Relaxed structures from a DFT study of an O vacancy near the interface of amorphous HfO2 on amorphous InGaZnO4

They can include metastable forms and reference structures, such as a clean host or a free molecule. Learned potentials proposed many of the starting structures, and made any amorphous part.

A periodic cell (Ga20Hf40In20O159Zn20, charge +2), relaxed in r2SCAN:
259
Lattice="11 0 0 0 11 0 0 0 26.3517" pbc="T T T"
O 7.857 1.054 0.08
O 6.038 8.419 0.102
In 1.707 9.339 0.237
O 4.376 5.712 0.438
O 5.173 0.101 0.491
Ga 0.866 4.347 0.726
O 3.424 8.29 0.662
In 9.512 2.175 0.885
O 10.387 5.62 0.902
Zn 5.208 2.033 0.996
O 0.197 7.98 1.132
Zn 6.969 7.506 1.56
O 7.61 9.787 1.553
O 7.179 5.445 1.657
In 4.835 9.579 1.835
In 1.874 1.06 1.916
In 9.678 9.55 1.857
O 0.718 10.315 1.859
O 0.746 2.858 2
O 1.84 5.369 2.009
Zn 7.225 0.593 2.109
O 3.653 2.17 2.241
Ga 8.988 5.523 2.234
In 3.608 6.638 2.159
O 8.759 7.458 2.326
O 6.572 2.433 2.386
Ga 0.636 6.778 2.48
O 9.218 3.686 2.636
O 9.189 0.922 2.688
Zn 6.136 4.243 2.789
O 5.347 7.746 2.76
O 3.187 10.453 2.837
Zn 2.952 3.811 2.897
O 1.977 7.83 3.147
O 4.52 4.946 3.491
O 5.833 10.849 3.492
Ga 1.598 9.625 3.567
Zn 4.209 0.935 3.737
O 10.456 5.943 3.662
Zn 8.106 2.495 3.806
In 0.103 3.862 3.796
O 10.29 9.301 3.934
O 1.197 0.62 4.098
O 7.673 5.934 4.531
In 9.083 7.609 4.514
In 10.141 0.403 4.567
O 2.012 3.988 4.609
In 5.797 7.091 4.68
O 3.702 6.882 5.036
Ga 6.77 10.336 4.965
O 6.809 3.204 5.115
O 7.224 8.598 5.068
O 10.191 2.641 5.193
O 8.131 0.602 5.319
O 2.018 9.438 5.449
O 3.74 1.622 5.481
In 3.64 4.854 5.55
Ga 7.281 4.776 5.917
In 1.968 0.59 6.091
Zn 5.42 2.164 6.078
Ga 3 8.069 6.2
O 5.655 5.582 6.343
O 5.969 0.045 6.529
O 9.867 7.549 6.483
O 10.879 10.782 6.472
Zn 0.342 8.835 6.675
Ga 10.642 3.052 6.924
O 4.701 8.518 6.908
Ga 7.714 1.029 7.111
O 0.116 4.765 7.353
O 8.36 4.904 7.424
O 1.762 7.457 7.404
Ga 9.809 6.08 7.528
O 1.002 1.912 7.627
O 3.301 4.526 7.587
Ga 4.792 10.182 7.643
O 6.455 2.308 7.739
Zn 5.594 6.975 7.691
O 9.184 2.197 7.77
O 3 10.583 7.786
Zn 1.744 5.635 8.049
O 8.331 10.724 8.294
In 10.359 0.448 8.413
O 7.211 7.245 8.71
O 0.443 9.606 8.747
In 7.832 3.508 9
Zn 2.073 2.202 9.154
Ga 4.228 4.522 9.207
O 4.51 6.633 9.287
O 10.389 6.624 9.28
In 7.746 9.087 9.29
Ga 2.202 9.909 9.315
Zn 5.538 1.532 9.369
O 5.346 10.535 9.385
O 3.944 2.648 9.586
O 6.038 4.519 9.842
Ga 0.003 8.277 9.932
O 2.45 5.299 10.09
O 7.227 1.943 10.293
O 2.338 0.346 10.391
O 10.201 0.892 10.416
O 1.947 8.296 10.393
O 9.26 3.918 10.53
In 6.361 6.532 10.548
Ga 3.205 6.943 10.573
O 9.417 8.886 10.626
Ga 9.724 5.67 10.753
O 1.392 2.678 10.93
O 6.649 8.929 11.098
In 8.427 0.602 11.33
Ga 5.312 10.242 11.305
O 8.222 6.372 11.54
Zn 0.752 0.615 11.587
In 3.41 1.861 11.628
Ga 1.669 4.348 11.631
O 5.325 1.049 11.807
O 0.172 5.472 11.849
Zn 6.455 2.825 11.946
O 4.588 6.733 11.9
O 3.446 3.927 12.191
In 9.819 3.165 12.462
O 0.342 9.909 12.514
In 8.582 8.373 12.554
O 4.281 9.511 12.62
O 7.991 2.054 12.921
Ga 4.491 5.183 12.903
O 8.205 10.441 13.007
O 6.158 4.385 13.068
O 10.792 1.507 13.174
O 2.62 0.976 13.324
Ga 0.991 8.421 13.264
O 2.022 6.835 13.396
Zn 5.433 8.184 13.396
O 1.083 3.871 13.517
O 10.364 7.521 13.462
Zn 7.722 5.67 13.615
O 7.125 7.493 13.697
O 9.412 4.611 13.895
Zn 10.223 10.722 13.893
Hf 0.234 5.71 14.102
Zn 3.378 10.334 14.159
Hf 1.425 2.089 14.492
Hf 7.438 0.943 14.672
O 4.288 5.552 14.706
O 1.893 8.918 14.827
O 5.668 2.255 15.08
O 4.691 8.291 15.224
Hf 3.012 7.155 15.303
Hf 5.656 4.224 15.43
O 8.984 10.863 15.41
O 0.675 0.32 15.515
O 7.358 5.133 15.566
O 8.433 2.342 15.726
O 6.094 10.819 15.717
O 2.878 2.647 15.826
O 1.641 5.675 15.758
O 0.073 2.803 15.901
O 10.194 5.991 15.87
O 3.377 10.754 16.054
Hf 9.183 4.262 16.185
Hf 4.53 1.28 16.544
Hf 10.012 1.159 16.588
Hf 5.831 9.036 16.765
Hf 1.289 9.755 16.764
O 7.513 8.066 16.908
O 2.396 7.85 17.143
O 10.797 8.255 17.117
O 5.399 4.284 17.348
Hf 0.578 6.401 17.426
Hf 1.768 3.356 17.486
O 10.879 4.337 17.638
O 5.061 7.387 17.836
O 10.505 10.607 17.83
O 8.294 4.651 17.921
O 5.857 1.464 18.044
Hf 9.037 8.766 18.14
Hf 6.732 6.122 18.187
O 9.334 1.993 18.3
O 3.475 2.292 18.256
O 2.284 10.278 18.353
O 2.099 5.164 18.523
O 5.129 9.898 18.523
O 1.03 1.968 18.63
O 7.975 10.423 18.554
Hf 3.544 8.503 19.023
Hf 5.22 3.212 19.174
O 8.098 7.212 19.204
Hf 9.822 3.794 19.306
O 10.578 6.146 19.295
Hf 9.667 0.432 19.656
Hf 2.562 0.85 19.699
O 5.825 5.305 19.711
O 1.662 7.792 19.691
Hf 6.316 0.246 19.757
O 9.976 8.949 19.971
O 6.846 2.514 20.174
O 4.56 1.28 20.369
Hf 1.38 5.788 20.365
O 8.611 4.795 20.514
O 0.517 0.18 20.612
O 4.269 7.594 20.646
O 3.002 9.935 20.617
O 0.422 4.046 20.699
O 9.69 2.22 20.764
O 4.157 3.833 20.793
O 8.108 0.175 20.928
Hf 9.253 6.699 20.913
Hf 0.783 9.134 21.051
O 2.266 2.011 21.386
O 5.982 9.928 21.446
Hf 4.665 5.723 21.602
O 0.156 7.025 21.742
Hf 7.541 3.552 21.75
Hf 0.378 2.253 21.882
O 7.905 7.831 21.862
O 2.541 5.935 21.979
Hf 4.123 2.343 22.331
O 6.508 5.209 22.287
Hf 4.176 9.237 22.26
Hf 7.894 9.78 22.401
O 2.075 8.689 22.603
O 10.068 9.562 22.57
O 4.023 0.235 22.844
O 6.16 2.429 22.882
O 8.952 5.631 22.85
O 5.078 7.394 23.089
O 4.144 4.295 23.214
O 8.715 2.894 23.265
O 0.598 0.826 23.456
O 0.409 3.413 23.522
Hf 1.528 6.961 23.45
Hf 7.248 6.727 23.56
O 8.502 0.122 24.023
O 7.252 8.765 24.12
O 3.253 2.129 24.302
Hf 9.69 4.424 24.348
Hf 10.389 10.428 24.378
O 3.951 9.275 24.506
O 6.105 0.31 24.581
Hf 7.308 1.989 24.582
O 0.091 6.027 24.6
O 2.946 6.341 24.704
Hf 4.111 0.248 24.873
O 5.886 5.851 24.881
O 0.599 8.639 24.888
Hf 1.192 2.072 25.01
Hf 3.99 4.351 25.181
O 8.489 6.344 25.259
Hf 4.574 7.43 25.301
O 8.242 3.594 25.623
O 5.56 3.075 25.739
Hf 7.26 10.031 25.798
O 10.778 0.817 25.927
O 10.74 3.355 25.93
Hf 10.153 7.279 25.866
O 9.287 9.256 25.92
O 2.257 3.689 26.029
O 2.369 0.401 26.126
Zn 6.856 4.83 26.211

A periodic cell (Ga20Hf40In20O159Zn20, charge +2), relaxed in r2SCAN:
259
Lattice="11 0 0 0 11 0 0 0 26.3517" pbc="T T T"
O 7.765 1.094 0.104
O 5.976 8.48 0.052
In 1.67 9.402 0.205
O 4.337 5.759 0.423
O 5.082 0.178 0.495
O 3.367 8.34 0.666
Ga 0.872 4.368 0.77
In 9.427 2.231 0.868
O 10.392 5.662 0.933
Zn 5.181 2.083 1.034
O 0.181 8.041 1.119
Zn 6.988 7.6 1.485
O 7.556 9.793 1.535
O 7.137 5.495 1.672
In 4.781 9.633 1.814
In 9.654 9.643 1.829
In 1.877 1.098 1.949
O 0.712 10.353 1.864
O 1.835 5.418 2.038
Zn 7.216 0.634 2.114
O 0.806 2.937 2.1
In 3.579 6.707 2.135
Ga 8.95 5.527 2.222
O 3.646 2.224 2.314
O 8.767 7.493 2.293
Ga 0.598 6.811 2.44
O 9.22 0.81 2.541
O 6.538 2.484 2.474
O 9.168 3.686 2.644
O 5.364 7.79 2.654
Zn 6.055 4.308 2.79
O 3.151 10.471 2.908
Zn 2.914 3.847 3.001
O 1.9 7.854 3.204
O 5.809 10.858 3.426
O 4.464 5.087 3.502
O 10.431 5.975 3.648
Ga 1.528 9.653 3.575
Zn 4.239 0.969 3.776
In 0.082 3.947 3.844
Zn 7.954 2.671 3.953
O 10.299 9.361 4.014
O 1.14 0.642 4.102
In 10.047 0.507 4.472
O 7.723 5.928 4.523
In 5.909 7.146 4.53
In 9.104 7.608 4.461
O 1.998 4.116 4.734
O 3.845 7.267 4.932
Ga 6.713 10.35 4.905
O 7.284 8.644 4.991
O 9.996 2.65 5.053
O 8 0.698 5.231
O 6.617 3.365 5.245
O 3.788 1.474 5.54
In 3.591 5.264 5.533
O 1.793 9.423 5.584
Ga 7.217 4.91 5.998
In 1.918 0.721 6.06
Ga 2.87 8.091 6.196
O 5.663 5.899 6.306
Zn 5.07 2.607 6.368
O 9.924 7.544 6.429
Zn 10.973 9.152 6.402
O 10.772 0.113 6.469
O 5.955 10.77 6.566
Ga 10.429 2.908 6.808
O 0.002 4.637 6.952
Ga 7.525 0.919 7.054
O 2.215 6.607 7.141
O 3.79 4 7.249
Ga 9.886 6.018 7.423
O 1.097 2.219 7.514
Zn 1.801 4.198 7.528
O 8.331 4.947 7.478
O 4.127 8.554 7.512
Ga 4.637 10.303 7.709
O 9.092 2.111 7.761
O 6.389 2.19 7.784
Zn 5.406 7.088 7.783
O 2.877 10.908 7.848
O 8.294 10.58 8.116
In 10.183 0.389 8.505
O 0.351 9.563 8.507
O 6.923 7.383 8.902
In 7.888 3.397 9.023
Ga 2.583 6.607 8.975
Zn 2.118 1.768 9.138
Ga 4.282 4.271 9.141
O 4.367 6.185 9.206
O 10.345 6.526 9.168
Ga 2.122 9.821 9.194
O 2.14 4.846 9.424
In 7.566 9.2 9.392
O 5.334 10.452 9.43
Zn 5.636 1.468 9.51
O 3.936 2.457 9.515
Ga 10.89 8.214 9.711
O 6.113 4.31 9.78
O 1.836 8.058 9.879
O 2.295 0.132 10.421
O 7.364 1.847 10.359
O 10.159 0.794 10.501
O 9.39 3.846 10.496
In 6.378 6.233 10.553
O 9.424 8.848 10.57
Ga 9.807 5.611 10.734
O 1.434 2.542 10.886
Ga 1.694 4.335 11.284
O 7.018 9.742 11.318
Ga 5.262 10.366 11.385
In 8.391 0.399 11.503
O 8.298 6.313 11.493
Zn 0.763 0.508 11.614
In 3.385 1.98 11.636
O 5.269 1.193 11.727
O 3.543 4.182 11.694
O 0.355 5.52 11.714
Zn 6.528 2.753 12.02
O 5.046 6.806 11.985
In 9.837 3.019 12.412
In 8.851 8.396 12.632
O 0.471 9.846 12.593
O 4.421 9.517 12.708
Ga 4.494 5.284 12.79
O 8.051 1.96 12.998
O 6.137 4.333 13.036
O 10.97 1.509 13.215
O 2.818 0.961 13.347
Ga 1.15 8.37 13.324
O 8.646 10.42 13.328
O 1.389 3.865 13.374
O 10.556 7.414 13.418
Zn 5.612 8.12 13.386
Zn 7.808 5.675 13.483
O 2.159 6.801 13.527
O 7.372 7.547 13.711
O 9.568 4.572 13.767
Hf 0.425 5.59 14.034
Zn 10.516 10.742 14.094
Zn 3.484 10.297 14.225
Hf 1.619 2.147 14.432
O 4.28 5.477 14.627
Hf 7.788 0.891 14.849
O 1.99 8.92 14.917
O 5.91 2.246 15.129
O 4.776 8.188 15.184
Hf 5.701 4.213 15.337
O 7.415 5.125 15.4
Hf 3.097 7.091 15.389
O 0.94 0.343 15.612
O 9.329 10.949 15.699
O 8.767 2.407 15.791
O 3.127 2.685 15.764
O 0.39 2.911 15.837
O 10.331 5.991 15.764
O 6.433 10.827 15.825
O 1.763 5.52 15.857
Hf 9.181 4.376 16.128
O 3.878 10.633 16.09
Hf 4.693 1.353 16.537
Hf 5.709 9.154 16.733
Hf 10.371 1.343 16.792
Hf 1.183 9.673 16.833
O 7.393 8.124 16.971
O 10.695 8.229 17.139
O 2.294 7.807 17.181
O 5.48 4.369 17.293
Hf 1.882 3.469 17.357
Hf 0.558 6.383 17.41
O 10.855 4.315 17.626
O 4.925 7.434 17.808
O 8.284 4.788 17.86
O 10.55 10.615 17.967
O 5.904 1.532 18.093
Hf 8.961 8.829 18.146
Hf 6.662 6.225 18.154
O 1.069 1.898 18.291
O 3.504 2.397 18.252
O 2.335 10.284 18.279
O 9.346 2.029 18.398
O 2.082 5.209 18.548
O 5.133 9.914 18.604
O 7.957 10.483 18.656
Hf 3.507 8.53 19.028
Hf 5.233 3.314 19.166
O 8.047 7.274 19.209
Hf 9.772 3.884 19.31
O 10.551 6.15 19.282
Hf 2.544 0.894 19.628
Hf 9.573 0.484 19.721
O 5.755 5.412 19.688
O 1.619 7.847 19.722
Hf 6.263 0.272 19.798
O 9.919 8.901 20.01
O 6.823 2.634 20.209
O 4.528 1.323 20.361
Hf 1.34 5.824 20.363
O 8.558 4.886 20.505
O 0.469 0.259 20.589
O 2.934 10.009 20.608
O 0.411 4.051 20.655
O 4.222 7.662 20.677
O 9.626 2.306 20.837
O 4.143 3.889 20.784
Hf 9.216 6.793 20.88
O 8.028 0.262 21.012
Hf 0.738 9.194 21.049
O 2.233 2.06 21.311
O 5.934 9.952 21.486
Hf 4.623 5.773 21.596
Hf 7.551 3.625 21.788
O 0.108 7.044 21.754
Hf 0.355 2.289 21.88
O 7.866 7.861 21.888
O 2.499 5.975 21.98
Hf 4.088 2.389 22.305
O 6.457 5.264 22.28
Hf 4.111 9.287 22.262
Hf 7.838 9.816 22.429
O 2.018 8.733 22.597
O 10.023 9.63 22.558
O 3.977 0.288 22.836
O 6.119 2.491 22.896
O 8.885 5.606 22.878
O 5.028 7.452 23.115
O 4.097 4.336 23.206
O 8.663 2.92 23.34
Hf 1.474 6.999 23.44
O 0.581 0.861 23.457
O 0.361 3.448 23.535
Hf 7.213 6.75 23.569
O 8.45 0.149 24.058
O 7.241 8.785 24.138
O 3.207 2.178 24.288
Hf 9.653 4.453 24.384
Hf 10.35 10.476 24.372
O 3.862 9.329 24.515
O 6.054 0.336 24.575
Hf 7.234 2.035 24.601
O 0.042 6.071 24.605
O 2.891 6.372 24.702
Hf 4.061 0.304 24.867
O 5.843 5.877 24.875
O 0.55 8.684 24.876
Hf 1.154 2.112 25.02
Hf 3.95 4.391 25.172
O 8.451 6.376 25.294
Hf 4.521 7.469 25.281
O 8.214 3.622 25.693
O 5.52 3.112 25.76
Hf 7.227 10.068 25.788
O 10.719 0.863 25.918
Hf 10.118 7.325 25.875
O 9.261 9.302 25.93
O 10.728 3.393 25.982
O 2.239 3.711 26.049
O 2.321 0.47 26.14
Zn 6.814 4.881 26.221

A periodic cell (Ga20Hf40In20O159Zn20, charge +2), relaxed in r2SCAN:
259
Lattice="11 0 0 0 11 0 0 0 26.3517" pbc="T T T"
O 7.771 1.051 0.089
O 5.982 8.417 0.102
In 1.673 9.335 0.207
O 4.341 5.728 0.438
O 5.113 0.101 0.475
Ga 0.845 4.359 0.714
O 3.38 8.294 0.67
In 9.431 2.196 0.847
O 10.347 5.621 0.899
Zn 5.181 2.02 0.998
O 0.163 7.991 1.105
O 7.155 5.481 1.646
Zn 6.946 7.56 1.579
O 7.543 9.775 1.556
In 4.784 9.589 1.831
In 9.641 9.605 1.829
O 0.7 10.309 1.842
In 1.851 1.042 1.903
O 0.786 2.891 2.03
O 1.801 5.396 1.986
Zn 7.209 0.604 2.106
O 3.628 2.143 2.239
Ga 8.954 5.52 2.221
In 3.575 6.652 2.173
O 8.754 7.478 2.299
O 6.547 2.446 2.415
Ga 0.59 6.788 2.445
O 9.217 0.823 2.558
O 9.162 3.667 2.647
Zn 6.075 4.275 2.694
Zn 2.848 3.777 2.849
O 5.322 7.768 2.776
O 3.146 10.423 2.892
O 1.913 7.835 3.145
O 4.445 4.909 3.387
O 5.793 10.873 3.459
O 10.412 5.95 3.639
Ga 1.517 9.611 3.57
Zn 4.168 0.934 3.749
In 0.074 3.9 3.787
Zn 7.971 2.597 3.885
O 10.291 9.33 3.957
O 1.172 0.591 4.098
In 10.085 0.487 4.476
O 7.63 6.004 4.535
In 9.063 7.619 4.465
O 1.979 4.014 4.617
In 5.771 7.267 4.739
O 3.642 6.889 4.942
Ga 6.743 10.418 4.931
O 7.276 8.703 5.046
O 10.102 2.665 5.126
O 8.056 0.754 5.226
O 6.65 3.306 5.187
In 3.728 4.858 5.405
O 3.696 1.583 5.492
O 1.835 9.321 5.535
Ga 7.218 4.873 5.935
In 1.913 0.614 6.085
Zn 5.295 2.227 6.206
Ga 2.976 8.029 6.178
O 5.638 5.764 6.343
O 9.918 7.529 6.425
O 10.761 10.967 6.418
O 5.954 0.079 6.516
Zn 0.069 9.051 6.47
O 4.727 8.574 6.693
Ga 10.549 3.012 6.861
Ga 7.664 1.05 7.074
O 0.043 4.741 7.194
O 3.481 4.255 7.384
O 8.332 4.926 7.423
Ga 9.778 6.092 7.518
O 0.948 1.952 7.6
O 2.223 7.122 7.634
Ga 4.772 10.172 7.602
Zn 1.79 5.153 7.724
Zn 5.643 7.095 7.726
O 2.965 10.559 7.723
O 9.129 2.212 7.763
O 6.429 2.295 7.794
O 8.327 10.691 8.165
In 10.284 0.483 8.451
O 0.369 9.596 8.556
O 7.3 7.292 8.744
In 7.823 3.51 9.023
Ga 4.212 4.239 9.114
Zn 1.986 2.135 9.15
O 10.391 6.605 9.221
Ga 2.11 9.963 9.236
In 7.788 9.137 9.327
Ga 2.926 7.05 9.408
O 4.681 7.348 9.367
O 5.277 10.47 9.353
Zn 5.613 1.452 9.455
O 3.907 2.459 9.493
O 5.959 4.615 9.58
O 2.605 5.234 9.723
Ga 10.982 8.272 9.814
O 1.859 8.331 10.23
O 2.186 0.378 10.333
O 7.274 1.992 10.371
O 10.109 0.886 10.475
O 9.328 3.948 10.491
In 6.362 6.468 10.505
O 9.498 8.902 10.636
Ga 9.806 5.69 10.773
O 1.403 2.786 10.881
O 7.037 9.722 11.186
Ga 5.273 10.304 11.292
In 8.332 0.443 11.431
Ga 1.801 4.469 11.507
O 8.277 6.406 11.498
Zn 0.678 0.524 11.59
In 3.337 1.915 11.592
O 5.243 1.133 11.674
O 0.37 5.618 11.734
O 3.609 4.055 11.894
O 5.046 6.761 12.047
Zn 6.459 2.697 12.101
In 9.821 3.047 12.364
O 0.493 9.882 12.597
In 8.837 8.425 12.66
O 4.431 9.509 12.656
Ga 4.591 5.228 12.854
O 8.054 1.961 12.978
O 6.219 4.309 13.097
O 10.973 1.551 13.181
O 2.793 0.958 13.34
Ga 1.17 8.389 13.303
O 8.609 10.456 13.268
O 1.368 3.927 13.418
Zn 5.599 8.124 13.399
Zn 7.804 5.697 13.501
O 2.155 6.803 13.519
O 10.551 7.479 13.473
O 9.555 4.596 13.747
O 7.363 7.57 13.745
Hf 0.381 5.642 14.069
Zn 10.507 10.768 14.058
Zn 3.497 10.297 14.195
Hf 1.611 2.163 14.428
O 4.31 5.465 14.681
Hf 7.777 0.877 14.822
O 2.003 8.924 14.903
O 5.897 2.225 15.12
O 4.766 8.2 15.18
Hf 5.728 4.196 15.373
O 7.422 5.145 15.445
Hf 3.098 7.084 15.383
O 0.94 0.353 15.6
O 9.334 10.937 15.65
O 8.745 2.393 15.781
O 3.106 2.683 15.768
O 0.368 2.904 15.834
O 10.296 5.994 15.796
O 6.441 10.79 15.795
O 1.735 5.544 15.851
Hf 9.18 4.355 16.146
O 3.87 10.635 16.068
Hf 4.671 1.347 16.532
Hf 5.725 9.134 16.731
Hf 10.356 1.323 16.774
Hf 1.188 9.671 16.811
O 7.398 8.093 16.975
O 10.706 8.222 17.141
O 2.303 7.803 17.173
O 5.487 4.325 17.318
Hf 1.866 3.447 17.368
Hf 0.562 6.38 17.427
O 10.858 4.304 17.631
O 4.929 7.398 17.796
O 8.285 4.746 17.879
O 10.542 10.6 17.943
O 5.888 1.492 18.084
Hf 8.963 8.795 18.15
Hf 6.662 6.195 18.161
O 1.057 1.878 18.294
O 3.494 2.37 18.25
O 2.335 10.267 18.265
O 9.339 2.005 18.386
O 2.083 5.191 18.547
O 5.131 9.878 18.597
O 7.954 10.452 18.641
Hf 3.504 8.5 19.014
Hf 5.224 3.274 19.172
O 8.046 7.241 19.216
Hf 9.77 3.853 19.309
O 10.544 6.126 19.291
Hf 2.539 0.861 19.626
Hf 9.573 0.453 19.707
O 5.753 5.378 19.695
O 1.611 7.815 19.707
Hf 6.261 0.239 19.792
O 9.919 8.888 20.005
O 6.82 2.58 20.196
O 4.521 1.287 20.356
Hf 1.338 5.796 20.368
O 8.554 4.848 20.507
O 0.467 0.227 20.579
O 0.411 4.021 20.649
O 2.928 9.972 20.597
O 4.213 7.625 20.664
O 9.621 2.272 20.827
O 4.138 3.852 20.788
Hf 9.213 6.753 20.893
O 8.03 0.221 21.002
Hf 0.735 9.162 21.046
O 2.229 2.026 21.307
O 5.93 9.921 21.478
Hf 4.621 5.74 21.596
Hf 7.539 3.578 21.773
O 0.111 7.02 21.753
Hf 0.35 2.255 21.87
O 7.861 7.839 21.887
O 2.498 5.943 21.984
Hf 4.081 2.352 22.305
O 6.458 5.221 22.279
Hf 4.111 9.242 22.251
Hf 7.829 9.791 22.433
O 2.019 8.702 22.595
O 10.018 9.594 22.561
O 3.967 0.242 22.827
O 6.113 2.445 22.88
O 8.894 5.601 22.861
O 5.03 7.406 23.098
O 4.095 4.3 23.208
O 8.653 2.895 23.326
O 0.568 0.829 23.447
Hf 1.476 6.971 23.446
O 0.36 3.418 23.516
Hf 7.199 6.722 23.553
O 8.447 0.117 24.049
O 7.206 8.753 24.143
O 3.2 2.131 24.278
Hf 9.647 4.424 24.364
Hf 10.342 10.444 24.373
O 3.879 9.281 24.507
O 6.051 0.301 24.561
Hf 7.226 2 24.594
O 0.04 6.038 24.603
O 2.895 6.348 24.707
Hf 4.057 0.256 24.853
O 5.83 5.838 24.869
O 0.541 8.648 24.873
Hf 1.154 2.08 25.001
Hf 3.963 4.362 25.174
O 8.435 6.33 25.27
Hf 4.525 7.434 25.3
O 5.52 3.061 25.735
O 8.214 3.582 25.683
Hf 7.2 10.031 25.799
O 10.723 0.835 25.914
O 10.718 3.362 25.942
Hf 10.097 7.293 25.863
O 9.241 9.269 25.929
O 2.234 3.689 26.024
O 2.319 0.41 26.116
Zn 6.86 4.884 26.189
